Relaxed surfaces of AcSn3 (P63/mmc)

Miller indices refer to the conventional cell with roughly a = 7.0 Å, c = 5.6 Å. A slab's termination, or an adsorbate's site, needn't be the most stable one. Unless it was free, the lattice is the bulk crystal's, which may come from another functional.

A (0001) slab (6 Ac and 18 Sn atoms), relaxed in r2SCAN:
24
Lattice="7.0186 0 0 -3.5093 6.0783 0 0 0 29.8929" pbc="T T F"
Sn 0 1.75 7.883
Sn -1.994 5.203 7.883
Sn 1.994 5.203 7.883
Ac 3.509 2.026 8.158
Sn 1.515 0.875 10.657
Sn 5.503 0.875 10.657
Ac 0 4.052 10.708
Sn 3.509 4.329 10.657
Ac 3.509 2.026 13.348
Sn 0 1.784 13.571
Sn -1.965 5.186 13.571
Sn 1.965 5.186 13.571
Sn 1.545 0.892 16.322
Sn 5.474 0.892 16.322
Sn 3.509 4.295 16.322
Ac 0 4.052 16.545
Sn 0 1.75 19.236
Ac 3.509 2.026 19.185
Sn -1.994 5.204 19.236
Sn 1.994 5.204 19.236
Ac 0 4.052 21.735
Sn 1.515 0.875 22.01
Sn 5.503 0.875 22.01
Sn 3.509 4.328 22.01

A (10-11) slab (6 Ac and 18 Sn atoms), relaxed in r2SCAN:
24
Lattice="7.0186 0 0 3.5093 8.2899 0 0 0 27.3453" pbc="T T F"
Sn 5.501 5.75 7.968
Sn 8.536 5.75 7.968
Sn 7.019 8.163 9.156
Sn 7.019 3.598 9.422
Ac 7.019 0.059 9.534
Ac 3.509 3.386 10.019
Sn 5.495 6.083 11.161
Sn 8.543 6.083 11.161
Sn 1.993 1.001 12.117
Sn 5.025 1.001 12.117
Ac 7.019 3.76 13.272
Sn 3.509 3.601 13.442
Sn 7.019 7.275 13.904
Ac 3.509 7.116 14.073
Sn 1.993 1.586 15.229
Sn 5.025 1.586 15.229
Sn 5.033 4.793 16.184
Sn 9.004 4.793 16.184
Ac 7.019 7.49 17.326
Ac 7.019 2.527 17.811
Sn 3.509 7.279 17.923
Sn 3.509 2.713 18.189
Sn 5.027 5.126 19.377
Sn 9.01 5.126 19.377

A (10-10) slab (6 Ac and 18 Sn atoms), relaxed in r2SCAN:
24
Lattice="5.6371 0 0 0 7.0186 0 0 0 32.0088" pbc="T T F"
Sn 4.228 3.509 8.052
Ac 4.228 0 8.236
Sn 1.409 2.029 8.937
Sn 1.409 4.99 8.937
Sn 4.228 1.996 10.845
Sn 4.228 5.023 10.845
Sn 1.409 3.509 11.698
Ac 1.409 0 11.959
Ac 4.228 3.509 13.968
Sn 4.228 0 14.216
Sn 1.409 1.547 15.111
Sn 1.409 5.472 15.111
Sn 4.228 1.547 16.898
Sn 4.228 5.472 16.898
Sn 1.409 0 17.792
Ac 1.409 3.509 18.041
Ac 4.228 0 20.05
Sn 4.228 3.509 20.311
Sn 1.409 1.996 21.164
Sn 1.409 5.023 21.164
Sn 4.228 2.029 23.071
Sn 4.228 4.99 23.071
Ac 1.409 0 23.773
Sn 1.409 3.509 23.957

A (10-12) slab (10 Ac and 30 Sn atoms), relaxed in r2SCAN:
40
Lattice="7.0186 0 0 0 13.4 0 0 0 27.7328" pbc="T T F"
Sn 3.509 11.546 8.299
Sn 1.506 4.027 8.499
Sn 5.512 4.027 8.499
Ac 0 11.711 8.516
Sn 2.002 9.004 9.148
Sn 5.017 9.004 9.148
Sn 0 1.554 9.215
Ac 3.509 1.314 9.857
Sn 0 6.058 10.299
Ac 3.509 6.12 10.51
Sn 1.987 11.763 11.141
Sn 5.031 11.763 11.141
Sn 1.492 3.449 11.633
Sn 5.527 3.449 11.633
Sn 3.509 9.27 11.992
Ac 0 9.079 12.279
Sn 3.509 0.262 13.144
Ac 0 0.588 13.051
Sn 1.565 6.126 13.382
Sn 5.454 6.126 13.382
Sn 1.944 11.245 14.35
Sn 5.074 11.245 14.35
Sn 0 3.71 14.589
Ac 3.509 3.384 14.682
Ac 3.509 8.293 15.453
Sn 0 8.102 15.741
Sn 2.017 0.523 16.1
Sn 5.001 0.523 16.1
Sn 1.522 5.609 16.592
Sn 5.497 5.609 16.592
Ac 0 11.251 17.223
Sn 3.509 11.314 17.434
Ac 0 2.658 17.876
Sn 3.509 2.418 18.518
Sn 1.507 8.368 18.585
Sn 5.511 8.368 18.585
Ac 3.509 5.66 19.217
Sn 2.003 13.345 19.234
Sn 5.016 13.345 19.234
Sn 0 5.826 19.434
